Relaxed crystal structures

NbSe2 (P-3m1), relaxed in rev-vdW-DF2:
{"group": "P-3m1", "cell": {"a": 3.462, "c": 6.243}, "sites": [["Nb", "1a", 0, 0, 0], ["Se", "2d", "1/3", "2/3", 0.2688]]}

Nb3Te4Se2 (C2/m), relaxed in rev-vdW-DF2:
{"group": "C2/m", "cell": {"a": 18.645, "b": 3.584, "c": 9.347, "beta": 133.99}, "sites": [["Nb", "2a", 0, 0, 0], ["Nb", "4i", 0.6533, 0, 0.9945], ["Te", "4i", 0.6533, 0, 0.2851], ["Se", "4i", 0.295, 0, 0.2131], ["Te", "4i", 0.9938, 0, 0.2978]]}

Nb3Te4Se2 (C2/m), relaxed in rev-vdW-DF2:
{"group": "C2/m", "cell": {"a": 19.143, "b": 3.562, "c": 9.358, "beta": 135.32}, "sites": [["Nb", "2a", 0, 0, 0], ["Nb", "4i", 0.6335, 0, 0.9821], ["Se", "4i", 0.6431, 0, 0.2621], ["Te", "4i", 0.2982, 0, 0.2153], ["Te", "4i", 0.0074, 0, 0.3169]]}

Nb3SbTe3Se2 (Cm), relaxed in rev-vdW-DF2:
{"group": "Cm", "cell": {"a": 19.251, "b": 3.477, "c": 9.231, "beta": 134.58}, "sites": [["Nb", "2a", 0, 0, 0], ["Nb", "2a", 0.6357, 0, 0.9903], ["Nb", "2a", 0.3647, 0, 0.0249], ["Se", "2a", 0.6403, 0, 0.2687], ["Se", "2a", 0.3569, 0, 0.7425], ["Te", "2a", 0.2992, 0, 0.2302], ["Te", "2a", 0.7019, 0, 0.7831], ["Sb", "2a", 0.0105, 0, 0.3327], ["Te", "2a", 0.9949, 0, 0.686]]}

NbTeSe (P21/m), relaxed in rev-vdW-DF2:
{"group": "P2_1/m", "cell": {"a": 6.612, "b": 3.471, "c": 6.263, "beta": 89.42}, "sites": [["Nb", "2e", 0.1879, 0.25, 0.9921], ["Se", "2e", 0.9118, 0.25, 0.2894], ["Te", "2e", 0.4309, 0.75, 0.2481]]}
